Relaxed structures from a DFT study of an N vacancy near the interface of amorphous Al2O3 on amorphous Si3N4

They can include metastable forms and reference structures, such as a clean host or a free molecule. Learned potentials proposed many of the starting structures, and made any amorphous part.

A periodic cell (Al52N71O78Si54, charge +3), relaxed in r2SCAN:
255
Lattice="11 0 0 0 11 0 0 0 22.616" pbc="T T T"
Si 0.832 3.308 0.047
N 4.682 4.637 0.131
Si 5.87 1.094 0.25
Si 0.915 6.206 0.268
N 10.985 10.314 0.263
O 8.306 3.826 0.433
O 0.077 4.769 0.356
N 10.727 2.008 0.469
Si 6.494 4.267 0.64
O 0.173 7.615 0.578
Al 1.946 9.841 0.554
Si 10.137 8.887 0.697
N 2.344 3.238 0.849
O 8.568 0.657 1.007
N 1.991 0.554 1.13
Si 3.137 1.733 1.119
N 2.328 6.005 1.167
Al 9.028 2.384 1.29
Si 3.284 4.598 1.299
N 6.878 9.203 1.31
Si 0.345 0.625 1.424
Si 3.389 7.336 1.368
N 8.925 6.101 1.729
N 6.108 0.659 1.818
N 2.551 8.726 1.899
Si 7.535 10.715 1.962
N 9.497 9.07 2.233
N 6.574 4.627 2.304
N 4.799 6.964 2.284
N 4.043 1.859 2.528
Si 5.915 8.353 2.486
Si 8.306 4.763 2.699
Si 8.749 7.529 2.671
N 9.011 3.191 2.884
N 3.812 4.475 2.943
N 10.997 0.333 3.071
Si 4.889 0.393 3.081
Si 5.233 5.437 3.137
N 4.858 9.583 3.087
N 7.156 7.521 3.323
Si 3.195 9.31 3.41
Si 9.741 10.186 3.586
N 8.136 10.864 3.592
Si 3.42 2.957 3.729
N 2.891 10.979 3.857
N 1.722 2.552 3.957
Si 1.367 0.882 4.058
N 9.594 7.314 4.074
N 0.43 5 4.163
N 5.653 0.756 4.539
N 8.488 5.063 4.49
Si 8.925 3.192 4.591
Si 10.23 5.914 4.733
Si 7.277 6.488 4.72
N 5.75 5.677 4.764
Si 7.266 0.5 4.97
Si 0.763 3.628 5.006
N 2.764 8.811 5.064
N 10.061 9.594 5.163
N 7.713 2.246 5.322
N 4.081 2.831 5.337
N 10.3 2.864 5.582
Si 9.366 8.06 5.631
Si 2.763 10.507 5.579
N 1.208 0.264 5.662
Si 4.939 1.424 5.906
N 7.657 7.546 5.983
N 10.28 6.762 6.252
N 7.257 10.374 6.327
Si 5.235 5.579 6.405
Si 10.913 10.474 6.378
N 1.567 3.753 6.519
Si 2.964 7.857 6.455
N 3.846 0.317 6.598
Si 3.231 3.486 6.697
N 4.66 7.295 6.684
Si 7.2 2.948 6.838
N 3.822 5.012 7.045
N 9.786 0.561 7.079
Si 7.202 8.732 7.083
N 6.075 1.681 7.196
Si 10.076 2.22 7.233
N 6.307 4.428 7.25
N 1.863 6.769 7.246
Si 0.189 6.554 7.605
N 0.459 9.45 7.635
Si 8.4 10.752 7.553
N 8.819 9.046 7.663
N 8.644 2.926 7.844
N 3.197 9.027 7.798
N 3.547 2.565 8.122
Si 0.932 3.958 8.135
Si 3.55 0.87 8.206
Si 4.575 8.051 8.214
Si 2.965 5.878 8.251
N 0.296 2.428 8.492
N 10.738 5.097 8.464
N 6.197 8.493 8.551
Si 10.175 8.896 8.65
Si 1.846 9.688 8.629
N 2.067 0.358 8.801
Si 6.286 1.163 8.841
Si 6.049 4.123 9.031
N 10.647 7.386 9.015
N 7.642 0.095 9.059
N 2.19 4.633 9.079
N 4.787 0.514 9.365
N 3.842 6.943 9.382
Si 8.306 3.299 9.493
N 6.715 2.611 9.585
Si 3.302 3.46 9.6
N 7.518 4.885 9.564
Si 1.212 1.568 9.686
N 4.69 4.366 10.011
Si 10.64 6.022 9.952
N 9.937 9.817 10.016
Si 6.204 8.515 10.289
N 1.625 9.196 10.27
Si 8.412 10.391 10.457
N 2.379 2.466 10.62
Al 3.083 8.169 10.703
N 9.381 3.133 10.821
O 6.292 6.828 10.846
Si 7.622 5.806 10.891
N 4.713 9.155 10.857
Si 4.607 10.894 10.933
N 0.294 0.889 10.979
Al 4.561 5.864 11.045
O 9.273 6.004 11.009
Si 0.331 10.105 10.98
O 0.76 5.931 11.081
N 7.492 9.1 11.218
Si 9.869 1.676 11.603
N 8.682 0.497 11.692
O 3.294 0.121 11.982
O 3.432 6.962 11.964
N 5.707 0.481 12.099
Al 9.292 4.357 12.197
Al 2.652 1.789 12.302
O 7.615 5.074 12.431
O 0.071 9.704 12.492
O 4.956 5.208 12.797
Al 0.953 5.842 12.789
Al 7.36 0.325 12.884
O 4.007 2.802 13.002
Al 7.265 8.496 12.992
O 9.914 2.354 13.215
O 1.943 4.443 13.334
O 10.537 4.804 13.286
Al 5.393 1.833 13.365
Al 4.66 10.332 13.358
Al 4.272 7.33 13.513
O 6.137 7.279 13.53
O 1.436 1.734 13.688
O 1.101 7.232 13.741
Al 9.913 9.735 13.706
Al 3.654 4.423 13.835
Al 6.478 5.522 13.827
O 8.867 8.271 13.797
O 7.115 1.822 13.909
Al 0.524 3.358 13.852
O 6.598 9.887 13.919
O 3.921 8.94 13.972
O 8.727 10.922 14.263
O 4.594 0.683 14.491
Al 8.809 1.756 14.749
O 3.752 6.199 14.775
Al 0.961 0.528 14.952
O 0.161 9.844 14.995
O 7.869 5.966 15.126
Al 0.823 8.189 15.077
O 5.998 4.295 15.151
Al 8.826 7.407 15.38
O 3.428 3.644 15.498
O 8.714 3.36 15.612
Al 7.421 10.263 15.552
O 10.473 1.3 15.672
O 0.505 3.623 15.663
O 2.366 0.09 15.876
O 10.504 7.303 16.036
Al 4.161 0.293 16.145
Al 7.476 4.565 16.226
O 2.131 8.291 16.241
Al 3.103 6.813 16.26
O 8.132 8.781 16.338
Al 4.956 3.472 16.402
O 8.137 0.806 16.47
Al 2.027 3.885 16.488
O 5.977 10.645 16.563
Al 10.076 3.412 16.696
O 1.825 5.633 16.763
O 4.77 1.776 16.951
Al 9.878 0.615 17.223
Al 0.158 6.17 17.239
Al 2.155 9.833 17.23
Al 6.557 1.331 17.271
O 6.72 3.151 17.368
O 9.787 5.027 17.461
O 4.242 6.875 17.615
O 3.83 10.203 17.589
O 6.861 5.594 17.661
O 0.704 0.244 17.828
O 4.436 4.271 17.921
O 1.913 2.896 17.977
O 9.857 2.242 18.101
Al 5.911 6.925 18.24
Al 8.211 8.85 18.183
O 9.499 10.155 18.239
O 6.401 8.594 18.34
Al 5.388 10.087 18.4
O 1.449 9.048 18.666
O 6.614 0.497 18.87
Al 6.188 4.22 18.854
O 0.584 6.329 18.934
O 8.829 7.338 18.891
Al 1.303 1.495 18.973
Al 3.482 3.142 19.017
Al 3.685 6.005 19.118
Al 0.076 10.032 19.185
Al 9.123 5.526 19.311
Al 9.184 2.903 19.648
O 7.869 4.108 19.57
O 2.942 1.453 19.703
O 2.716 4.674 19.708
O 5.387 5.945 19.811
O 10.308 4.234 19.861
Al 1.292 7.679 19.884
O 5.071 3.148 19.986
O 3.126 7.496 19.957
O 4.655 10.085 20.065
O 0.369 0.533 20.239
Al 0.97 4.835 20.173
Al 7.585 0.207 20.291
O 8.059 9.501 20.287
O 10.829 8.688 20.396
Al 9.218 7.999 20.604
O 8.908 1.392 20.655
Al 3.579 0.261 20.857
O 9.185 6.25 21.05
Al 4.107 8.613 21.009
O 1.141 3.233 21.087
O 1.162 6.299 21.269
O 5.934 8.067 21.312
O 2.826 9.807 21.645
Al 10.355 0.745 21.668
Al 4.711 3.121 21.677
O 6.625 0.061 21.794
Al 5.387 6.365 21.761
Al 7.097 9.136 22.115
N 4.209 1.367 22.302
O 6.909 5.6 22.296
O 8.875 8.522 22.319
O 3.967 7.456 22.425
O 6.304 2.685 22.504
Al 8.735 5.55 22.609

A periodic cell (Al52N71O78Si54, charge +3), relaxed in r2SCAN:
255
Lattice="11 0 0 0 11 0 0 0 22.616" pbc="T T T"
Si 0.723 3.31 0.092
Si 0.784 6.216 0.244
Si 5.744 1.004 0.262
O 6.283 2.631 0.319
O 10.973 4.774 0.346
N 0.022 10.324 0.292
N 10.685 1.963 0.473
N 4.469 4.671 0.462
O 0.012 7.602 0.523
Al 1.978 9.929 0.577
Si 10.091 8.937 0.683
O 8.503 0.614 1.017
Si 3.106 1.817 1.014
N 2.168 3.271 0.959
Al 8.924 2.367 1.11
N 1.993 0.616 1.259
N 2.12 6.096 1.259
Si 5.388 3.594 1.444
Si 3.025 4.679 1.407
Si 3.284 7.352 1.387
N 6.861 9.159 1.393
Si 0.326 0.65 1.452
N 8.667 6.027 1.629
N 6.031 0.566 1.84
N 2.534 8.791 1.911
Si 7.5 10.7 1.998
N 9.44 9.061 2.218
N 4.204 2.196 2.375
N 4.688 7.029 2.353
N 6.334 4.521 2.493
Si 8.651 7.488 2.595
Si 5.864 8.348 2.551
N 8.819 3.183 2.732
Si 8.071 4.737 2.667
N 10.978 0.322 3.087
Si 4.865 0.374 3.115
N 3.614 4.623 3.083
Si 5.074 5.551 3.244
N 4.866 9.577 3.193
N 7.096 7.464 3.339
Si 3.203 9.324 3.418
Si 9.715 10.17 3.575
N 8.119 10.863 3.616
N 2.987 0.069 3.808
Si 3.38 3.056 3.761
N 1.729 2.545 3.939
Si 1.374 0.887 4.015
N 9.569 7.267 3.969
N 0.375 4.939 4.053
N 8.424 5.034 4.436
N 5.643 0.824 4.532
Si 8.88 3.178 4.484
Si 10.195 5.869 4.64
Si 7.24 6.466 4.743
N 5.689 5.731 4.829
Si 7.25 0.517 4.979
Si 0.732 3.62 4.966
N 2.752 8.87 5.062
N 10.072 9.553 5.133
N 7.698 2.265 5.306
N 4.064 2.873 5.342
N 10.267 2.848 5.494
Si 9.383 8.012 5.533
N 1.223 0.251 5.603
Si 2.797 10.556 5.572
Si 4.94 1.48 5.91
N 7.687 7.544 5.97
N 10.3 6.723 6.159
N 7.236 10.378 6.323
Si 10.917 10.469 6.337
N 1.527 3.785 6.489
Si 5.211 5.613 6.461
Si 2.957 7.898 6.456
N 3.858 0.36 6.596
Si 3.195 3.519 6.702
N 4.644 7.326 6.699
Si 7.204 2.986 6.826
N 9.776 0.566 7.011
N 3.797 5.033 7.068
Si 7.221 8.728 7.081
N 6.081 1.716 7.189
Si 10.061 2.226 7.18
N 1.856 6.799 7.218
N 6.301 4.46 7.273
Si 8.397 10.76 7.534
Si 0.174 6.553 7.553
N 0.467 9.488 7.616
N 8.809 9.071 7.677
N 8.65 2.949 7.823
N 3.2 9.064 7.792
N 3.525 2.589 8.116
Si 0.894 3.981 8.125
Si 3.551 0.895 8.208
Si 4.567 8.078 8.226
Si 2.935 5.912 8.258
N 10.701 5.118 8.445
N 0.284 2.432 8.455
N 6.202 8.485 8.552
Si 10.183 8.918 8.624
Si 1.847 9.709 8.625
N 2.07 0.379 8.797
Si 6.297 1.179 8.831
N 10.676 7.411 8.947
N 7.653 0.116 9.043
Si 6.057 4.137 9.057
N 2.16 4.651 9.065
N 4.796 0.529 9.349
N 3.829 6.962 9.381
Si 8.315 3.317 9.484
N 6.725 2.62 9.58
Si 3.282 3.489 9.594
N 7.524 4.888 9.597
Si 1.207 1.589 9.667
Si 10.602 6.08 9.938
N 4.681 4.372 10.02
N 9.948 9.814 10.008
Si 6.215 8.497 10.293
N 1.636 9.205 10.264
Si 8.415 10.384 10.435
N 2.365 2.492 10.617
Al 3.087 8.164 10.716
N 9.385 3.139 10.809
Si 7.684 5.809 10.925
O 6.31 6.812 10.88
N 4.723 9.159 10.858
Si 4.616 10.904 10.916
N 0.295 0.895 10.956
O 0.757 5.98 11.037
O 9.252 6.212 10.951
Si 0.34 10.108 10.97
Al 4.599 5.854 11.077
N 7.501 9.1 11.207
Si 9.865 1.662 11.551
N 8.68 0.498 11.663
O 3.297 0.14 11.949
O 3.469 6.95 11.972
N 5.72 0.482 12.081
Al 2.66 1.804 12.295
Al 9.246 4.095 12.386
O 7.679 5.046 12.472
O 0.089 9.732 12.49
Al 0.951 5.853 12.738
O 4.989 5.194 12.848
Al 7.375 0.319 12.867
Al 7.301 8.471 12.974
O 4.002 2.793 13.069
O 9.833 2.401 13.186
O 1.983 4.483 13.331
O 10.563 4.793 13.251
Al 4.698 10.282 13.313
Al 5.387 1.799 13.381
Al 4.309 7.295 13.526
O 6.182 7.259 13.556
O 1.415 1.757 13.671
O 1.12 7.246 13.687
Al 9.941 9.713 13.711
O 8.891 8.252 13.799
O 7.117 1.811 13.91
Al 0.597 3.415 13.877
Al 3.671 4.429 13.906
Al 6.511 5.504 13.883
O 6.628 9.867 13.886
O 3.946 8.91 13.953
O 8.757 10.914 14.231
O 4.605 0.607 14.456
Al 8.801 1.734 14.775
O 3.773 6.189 14.804
Al 0.983 0.533 14.944
Al 0.886 8.189 15.039
O 0.196 9.84 14.992
O 6.005 4.294 15.243
O 7.877 5.953 15.205
Al 8.851 7.399 15.39
Al 7.444 10.213 15.526
O 8.766 3.355 15.612
O 3.422 3.678 15.611
O 10.504 1.317 15.672
O 0.546 3.68 15.66
O 2.391 0.071 15.851
O 10.552 7.293 15.979
Al 4.199 0.21 16.11
O 2.188 8.273 16.217
Al 7.517 4.521 16.288
Al 3.15 6.79 16.304
O 8.172 8.773 16.339
O 8.155 0.762 16.422
Al 4.956 3.408 16.473
Al 2.017 3.873 16.624
O 6.003 10.534 16.554
Al 10.139 3.384 16.715
O 4.875 1.69 16.82
O 1.866 5.647 16.858
Al 9.902 0.622 17.219
Al 6.591 1.243 17.238
Al 0.192 6.167 17.164
Al 2.143 9.824 17.215
O 6.832 3.048 17.372
O 9.825 5.029 17.445
O 3.825 10.174 17.592
O 4.272 6.724 17.665
O 0.774 0.259 17.835
O 6.916 5.46 17.848
O 9.792 2.22 18.093
O 1.58 3.013 18.08
O 4.549 3.985 18.131
Al 8.2 8.879 18.195
O 9.528 10.183 18.218
O 6.387 8.499 18.323
Al 5.932 6.812 18.389
Al 5.383 10.002 18.403
O 1.36 8.978 18.583
Al 6.298 3.995 18.835
O 8.915 7.4 18.843
O 6.602 0.441 18.855
O 0.407 6.335 18.94
Al 1.419 1.521 18.978
Al 3.644 6.084 19.238
Al 0.092 10.058 19.16
Al 9.58 5.765 19.271
Al 3.807 3.212 19.604
O 3.078 1.532 19.724
Al 9.275 2.816 19.699
O 2.766 4.683 19.815
O 7.761 3.672 19.861
O 10.304 4.227 19.863
O 5.264 6.069 19.948
Al 1.201 7.69 19.892
O 3.004 7.553 19.964
O 8.011 9.453 20.14
O 4.65 10.015 20.074
O 0.496 0.528 20.24
Al 1.01 4.708 20.212
Al 7.586 0.151 20.276
O 5.438 3.279 20.351
O 10.801 8.745 20.417
O 8.987 1.243 20.648
Al 9.162 8.07 20.598
Al 3.626 0.242 20.882
O 9.189 6.311 21.026
O 1.098 3.171 21.14
Al 4.074 8.564 21.061
O 1.098 6.253 21.246
Al 6.872 3.663 21.48
O 5.866 8.034 21.497
Al 10.448 0.699 21.65
O 2.798 9.794 21.649
O 6.616 0.046 21.799
Al 5.3 6.22 21.926
O 6.844 5.366 22.001
Al 7.014 9.125 22.216
O 8.815 8.683 22.278
N 4.149 1.188 22.379
O 8.52 3.592 22.439
O 3.836 7.368 22.438
Al 8.599 5.434 22.493

A periodic cell (Al52N71O78Si54, charge +2, net moment 1 μB), relaxed in r2SCAN:
255
Lattice="11 0 0 0 11 0 0 0 22.616" pbc="T T T"
Si 5.873 0.851 0.066
Si 0.812 3.278 0.093
O 0.013 4.743 0.342
N 4.422 4.956 0.313
Si 0.812 6.204 0.267
N 0.012 10.3 0.272
N 10.72 1.973 0.468
O 0.016 7.579 0.524
Al 1.956 9.908 0.553
Si 10.095 8.917 0.683
Si 5.896 4.367 0.827
N 2.297 3.243 0.913
O 8.622 0.558 1.008
Si 3.198 1.743 1.059
Al 8.959 2.333 1.131
N 1.98 0.607 1.154
N 2.142 6.075 1.278
Si 0.335 0.632 1.438
Si 3.093 4.666 1.391
Si 3.257 7.38 1.422
N 6.922 9.094 1.512
N 8.703 6.075 1.628
N 6.184 0.68 1.721
N 2.454 8.79 1.93
Si 7.567 10.698 1.978
N 9.464 9.064 2.228
N 6.401 4.737 2.381
N 4.626 7.05 2.444
N 4.057 1.883 2.531
Si 8.587 7.546 2.607
Si 5.812 8.367 2.623
N 8.821 3.196 2.74
Si 8.134 4.782 2.68
Si 4.986 0.474 2.992
N 3.672 4.508 3.03
N 10.945 0.336 3.078
N 4.797 9.679 3.059
Si 5.055 5.513 3.251
N 7.055 7.478 3.408
Si 3.135 9.393 3.406
Si 9.722 10.171 3.581
N 8.126 10.859 3.62
Si 3.368 2.936 3.733
N 2.777 0.011 3.875
N 1.675 2.545 3.959
N 9.514 7.272 3.983
Si 1.294 0.889 4.07
N 0.358 4.953 4.07
N 5.646 0.769 4.518
Si 8.861 3.17 4.495
N 8.42 5.029 4.451
Si 10.185 5.89 4.647
N 5.687 5.654 4.837
Si 7.223 6.438 4.768
Si 7.244 0.487 4.983
Si 0.713 3.621 4.969
N 2.756 8.845 5.076
N 10.048 9.552 5.152
N 7.678 2.248 5.308
N 4.035 2.818 5.343
N 10.243 2.847 5.508
Si 9.352 8.011 5.546
Si 2.7 10.544 5.571
N 1.143 0.302 5.695
Si 4.907 1.417 5.887
N 7.668 7.499 6.014
N 10.294 6.737 6.165
N 7.215 10.343 6.332
Si 10.869 10.465 6.376
N 1.507 3.775 6.495
Si 5.192 5.571 6.465
Si 2.955 7.881 6.459
N 3.815 0.314 6.591
Si 3.175 3.48 6.689
N 4.639 7.289 6.711
Si 7.171 2.949 6.83
N 9.724 0.554 7.047
N 3.775 4.997 7.066
Si 7.199 8.697 7.099
N 6.05 1.672 7.184
Si 10.035 2.213 7.185
N 1.847 6.781 7.226
N 6.276 4.424 7.285
Si 0.167 6.545 7.555
N 0.438 9.472 7.639
Si 8.355 10.737 7.556
N 8.783 9.052 7.7
N 8.62 2.929 7.829
N 3.187 9.024 7.823
N 3.497 2.561 8.116
Si 0.878 3.963 8.121
Si 3.526 0.866 8.198
Si 4.554 8.043 8.238
Si 2.919 5.882 8.254
N 10.686 5.104 8.441
N 0.261 2.418 8.46
N 6.185 8.461 8.569
Si 10.159 8.897 8.641
Si 1.829 9.685 8.634
N 2.05 0.354 8.807
Si 6.264 1.154 8.833
N 10.664 7.393 8.956
N 7.617 0.09 9.067
Si 6.032 4.109 9.061
N 2.139 4.632 9.072
N 4.766 0.509 9.357
N 3.818 6.925 9.393
Si 8.289 3.293 9.486
N 6.699 2.593 9.583
Si 3.26 3.464 9.589
N 7.497 4.862 9.604
Si 1.187 1.569 9.663
Si 10.588 6.058 9.935
N 4.658 4.344 10.024
N 9.923 9.788 10.029
Si 6.197 8.48 10.307
N 1.616 9.187 10.277
Si 8.393 10.365 10.452
N 2.342 2.473 10.616
Al 3.071 8.149 10.712
N 9.36 3.119 10.812
Si 7.665 5.792 10.923
O 9.235 6.189 10.945
O 6.294 6.795 10.878
N 4.704 9.142 10.864
Si 4.601 10.886 10.925
N 0.274 0.878 10.954
O 0.738 5.965 11.04
Si 0.321 10.092 10.977
Al 4.575 5.843 11.058
N 7.48 9.085 11.225
Si 9.851 1.647 11.557
N 8.673 0.475 11.684
O 3.29 0.132 11.969
O 3.448 6.939 11.97
N 5.711 0.473 12.088
Al 2.656 1.801 12.289
Al 9.242 4.086 12.385
O 7.672 5.035 12.472
O 0.079 9.724 12.5
Al 0.941 5.856 12.741
O 4.989 5.199 12.831
Al 7.365 0.324 12.887
O 4.001 2.799 13.04
Al 7.297 8.485 12.998
O 9.829 2.397 13.185
O 1.98 4.488 13.319
O 10.558 4.785 13.254
Al 4.693 10.302 13.341
Al 5.388 1.815 13.369
Al 4.307 7.302 13.506
O 6.175 7.266 13.548
O 1.419 1.765 13.664
O 1.109 7.244 13.697
Al 9.931 9.741 13.721
O 8.889 8.277 13.817
O 7.118 1.833 13.901
Al 0.604 3.418 13.879
Al 3.67 4.436 13.88
Al 6.513 5.515 13.867
O 6.626 9.882 13.913
O 3.95 8.913 13.951
O 8.748 10.936 14.258
O 4.622 0.64 14.473
Al 8.8 1.75 14.787
O 3.766 6.197 14.78
Al 1.002 0.543 14.943
Al 0.876 8.209 15.037
O 0.198 9.863 14.988
O 6.02 4.313 15.215
O 7.89 5.98 15.183
Al 8.849 7.432 15.416
O 8.773 3.382 15.6
O 3.438 3.68 15.57
Al 7.451 10.249 15.561
O 10.522 1.335 15.652
O 0.573 3.697 15.667
O 2.42 0.082 15.828
O 10.556 7.314 15.99
Al 4.221 0.256 16.135
O 2.183 8.303 16.202
Al 7.524 4.556 16.265
Al 3.155 6.832 16.269
O 8.165 8.801 16.359
O 8.171 0.811 16.452
Al 4.973 3.441 16.451
Al 2.058 3.894 16.615
O 6.02 10.601 16.576
Al 10.149 3.421 16.695
O 4.872 1.738 16.869
O 1.895 5.673 16.865
Al 9.95 0.642 17.208
Al 0.211 6.196 17.179
Al 2.169 9.849 17.219
Al 6.605 1.287 17.307
O 6.814 3.114 17.37
O 9.846 5.05 17.443
O 4.303 6.817 17.604
O 3.851 10.203 17.589
O 0.848 0.269 17.818
O 6.934 5.535 17.779
O 9.864 2.252 18.063
O 1.712 3.003 18.073
O 4.512 4.12 18.053
O 9.648 10.16 18.12
Al 8.244 8.96 18.245
Al 5.964 6.899 18.316
O 6.415 8.57 18.341
Al 5.405 10.061 18.44
O 1.423 8.979 18.599
Al 6.287 4.13 18.812
O 8.918 7.412 18.841
O 6.605 0.475 18.921
O 0.418 6.349 18.95
Al 1.485 1.513 18.97
Al 3.681 6.064 19.129
Al 0.139 10.053 19.157
Al 9.577 5.773 19.276
Al 3.786 3.246 19.508
O 3.13 1.553 19.717
Al 9.319 2.815 19.668
O 7.811 3.739 19.798
O 2.771 4.72 19.788
O 5.322 6.057 19.843
O 10.331 4.242 19.871
Al 1.239 7.686 19.903
O 3.056 7.506 19.962
O 8.154 9.559 20.056
O 4.607 10.028 20.063
O 0.597 0.507 20.233
Al 1.033 4.725 20.231
O 5.402 3.415 20.251
O 10.831 8.729 20.413
Al 7.507 0.245 20.484
O 9.119 1.243 20.583
Al 9.162 8.111 20.58
Al 3.619 0.279 20.902
O 9.118 6.301 21.024
Al 4.031 8.618 21.048
O 1.143 3.173 21.127
Al 6.917 3.428 21.345
O 1.113 6.257 21.262
O 5.901 7.912 21.454
Al 10.512 0.702 21.62
O 6.837 1.713 21.642
O 2.754 9.825 21.608
Al 5.203 6.279 21.756
O 6.494 10.51 21.846
O 6.754 5.257 22.144
O 8.804 8.624 22.288
N 4.241 1.174 22.394
Al 6.993 8.912 22.355
O 8.459 3.594 22.523
Al 8.684 5.405 22.517
O 3.815 7.529 22.478
